Relaxed crystal structures

MgAl2Se4 (R-3m), relaxed in r2SCAN+rVV10:
{"group": "R-3m", "cell": {"a": 3.875, "c": 38.686}, "sites": [["Mg", "3a", 0, 0, 0], ["Al", "6c", 0, 0, 0.2372], ["Se", "6c", 0, 0, 0.2962], ["Se", "6c", 0, 0, 0.1234]]}

MgIn2Se4 (R-3m), relaxed in r2SCAN+rVV10:
{"group": "R-3m", "cell": {"a": 4.067, "c": 39.794}, "sites": [["Mg", "3a", 0, 0, 0], ["In", "6c", 0, 0, 0.2366], ["Se", "6c", 0, 0, 0.2994], ["Se", "6c", 0, 0, 0.1273]]}

MgGa2S4 (R-3m), relaxed in r2SCAN+rVV10:
{"group": "R-3m", "cell": {"a": 3.695, "c": 36.667}, "sites": [["Mg", "3a", 0, 0, 0], ["Ga", "6c", 0, 0, 0.2369], ["S", "6c", 0, 0, 0.2963], ["S", "6c", 0, 0, 0.1234]]}

MgAl2Te4 (R-3m), relaxed in r2SCAN+rVV10:
{"group": "R-3m", "cell": {"a": 4.218, "c": 42.173}, "sites": [["Mg", "3a", 0, 0, 0], ["Al", "6c", 0, 0, 0.2369], ["Te", "6c", 0, 0, 0.2966], ["Te", "6c", 0, 0, 0.1243]]}

MgGa2Se2S2 (R-3m), relaxed in r2SCAN+rVV10:
{"group": "R-3m", "cell": {"a": 3.776, "c": 37.61}, "sites": [["Mg", "3a", 0, 0, 0], ["Ga", "6c", 0, 0, 0.2337], ["Se", "6c", 0, 0, 0.2948], ["S", "6c", 0, 0, 0.1251]]}

Mg6Al6As8S15 (P2/m), relaxed in r2SCAN+rVV10:
{"group": "P2/m", "cell": {"a": 19.075, "b": 3.665, "c": 21.262, "beta": 89.44}, "sites": [["S", "1a", 0, 0, 0], ["S", "1e", 0.5, 0.5, 0], ["S", "2m", 0.3332, 0, -0.0005], ["S", "2n", 0.1665, 0.5, -0.0005], ["Mg", "2m", 0.1103, 0, 0.0708], ["Mg", "2m", 0.4436, 0, 0.0707], ["Mg", "2m", 0.7771, 0, 0.0716], ["Mg", "2n", 0.2768, 0.5, 0.0704], ["Mg", "2n", 0.6104, 0.5, 0.0713], ["Mg", "2n", 0.9438, 0.5, 0.0713], ["S", "2m", 0.2206, 0, 0.135], ["S", "2m", 0.5539, 0, 0.1356], ["S", "2m", 0.8875, 0, 0.136], ["S", "2n", 0.0542, 0.5, 0.1356], ["S", "2n", 0.3871, 0.5, 0.1348], ["S", "2n", 0.7207, 0.5, 0.1361], ["Al", "2m", 0.2197, 0, 0.2363], ["Al", "2m", 0.5531, 0, 0.2369], ["Al", "2m", 0.8866, 0, 0.2374], ["Al", "2n", 0.0535, 0.5, 0.237], ["Al", "2n", 0.3857, 0.5, 0.2362], ["Al", "2n", 0.7198, 0.5, 0.2375], ["S", "2m", 0.1085, 0, 0.2823], ["S", "2m", 0.441, 0, 0.281], ["S", "2m", 0.7751, 0, 0.2828], ["S", "2n", 0.2745, 0.5, 0.2815], ["S", "2n", 0.6079, 0.5, 0.2825], ["S", "2n", 0.942, 0.5, 0.2825], ["As", "2m", 0.0215, 0, 0.5546], ["As", "2m", 0.2682, 0, 0.5443], ["As", "2m", 0.5119, 0, 0.5571], ["As", "2m", 0.7705, 0, 0.5659], ["As", "2n", 0.1094, 0.5, 0.5504], ["As", "2n", 0.3555, 0.5, 0.545], ["As", "2n", 0.5997, 0.5, 0.564], ["As", "2n", 0.8585, 0.5, 0.5624]]}

MgGa2Se4 (P-3m1), relaxed in r2SCAN+rVV10:
{"group": "P-3m1", "cell": {"a": 3.886, "c": 12.852}, "sites": [["Mg", "1b", 0, 0, 0.5], ["Ga", "2d", "1/3", "2/3", 0.211], ["Se", "2d", "1/3", "2/3", 0.3904], ["Se", "2d", "1/3", "2/3", 0.8727]]}

Mg6Al6Ge4S19 (Pm), relaxed in r2SCAN+rVV10:
{"group": "Pm", "cell": {"a": 19.039, "b": 3.648, "c": 21.213, "beta": 89.05}, "sites": [["S", "1a", 0, 0, 0], ["S", "1a", 0.3332, 0, -0.0014], ["S", "1a", 0.6668, 0, -0.0001], ["S", "1b", 0.1667, 0.5, -0.0007], ["S", "1b", 0.4999, 0.5, -0.0011], ["S", "1b", 0.8335, 0.5, 0.0003], ["Mg", "1a", 0.11, 0, 0.0708], ["Mg", "1a", 0.443, 0, 0.07], ["Mg", "1a", 0.7764, 0, 0.0715], ["Mg", "1b", 0.2763, 0.5, 0.0702], ["Mg", "1b", 0.6099, 0.5, 0.0708], ["Mg", "1b", 0.9432, 0.5, 0.0715], ["Mg", "1a", 0.2236, 0, 0.9277], ["Mg", "1a", 0.5569, 0, 0.9281], ["Mg", "1a", 0.8903, 0, 0.9288], ["Mg", "1b", 0.0568, 0.5, 0.9285], ["Mg", "1b", 0.3902, 0.5, 0.9274], ["Mg", "1b", 0.7238, 0.5, 0.9288], ["S", "1a", 0.2198, 0, 0.1355], ["S", "1a", 0.5527, 0, 0.135], ["S", "1a", 0.8862, 0, 0.1365], ["S", "1b", 0.0532, 0.5, 0.1359], ["S", "1b", 0.3859, 0.5, 0.1346], ["S", "1b", 0.7194, 0.5, 0.1365], ["S", "1a", 0.1135, 0, 0.8635], ["S", "1a", 0.4473, 0, 0.8624], ["S", "1a", 0.7807, 0, 0.864], ["S", "1b", 0.2804, 0.5, 0.8624], ["S", "1b", 0.6142, 0.5, 0.8638], ["S", "1b", 0.9471, 0.5, 0.8637], ["Al", "1a", 0.2183, 0, 0.2371], ["Al", "1a", 0.5516, 0, 0.2366], ["Al", "1a", 0.8848, 0, 0.238], ["Al", "1b", 0.0524, 0.5, 0.2375], ["Al", "1b", 0.3844, 0.5, 0.2361], ["Al", "1b", 0.7179, 0.5, 0.2381], ["Al", "1a", 0.115, 0, 0.762], ["Al", "1a", 0.4483, 0, 0.7608], ["Al", "1a", 0.7819, 0, 0.7624], ["Al", "1b", 0.2815, 0.5, 0.7608], ["Al", "1b", 0.6159, 0.5, 0.7623], ["Al", "1b", 0.9485, 0.5, 0.7621], ["S", "1a", 0.1069, 0, 0.2834], ["S", "1a", 0.4394, 0, 0.281], ["S", "1a", 0.7729, 0, 0.284], ["S", "1b", 0.2732, 0.5, 0.2827], ["S", "1b", 0.6056, 0.5, 0.2828], ["S", "1b", 0.9405, 0.5, 0.2829], ["S", "1a", 0.2262, 0, 0.7155], ["S", "1a", 0.5611, 0, 0.7168], ["S", "1a", 0.8938, 0, 0.7168], ["S", "1b", 0.0602, 0.5, 0.7163], ["S", "1b", 0.3935, 0.5, 0.7149], ["S", "1b", 0.7274, 0.5, 0.7167], ["Ge", "1a", 0.0522, 0, 0.5596], ["Ge", "1a", 0.3034, 0, 0.5502], ["Ge", "1a", 0.5412, 0, 0.5538], ["Ge", "1a", 0.8032, 0, 0.5728], ["S", "1b", 0.1365, 0.5, 0.5436], ["S", "1b", 0.3873, 0.5, 0.535], ["S", "1b", 0.6272, 0.5, 0.5503], ["S", "1b", 0.8878, 0.5, 0.5588], ["Ge", "1b", 0.1751, 0.5, 0.4349], ["Ge", "1b", 0.4312, 0.5, 0.4282], ["Ge", "1b", 0.6816, 0.5, 0.4474], ["Ge", "1b", 0.9206, 0.5, 0.4485], ["S", "1a", 0.2599, 0, 0.4446], ["S", "1a", 0.5154, 0, 0.4427], ["S", "1a", 0.764, 0, 0.4658], ["S", "1a", 1.0062, 0, 0.4546]]}
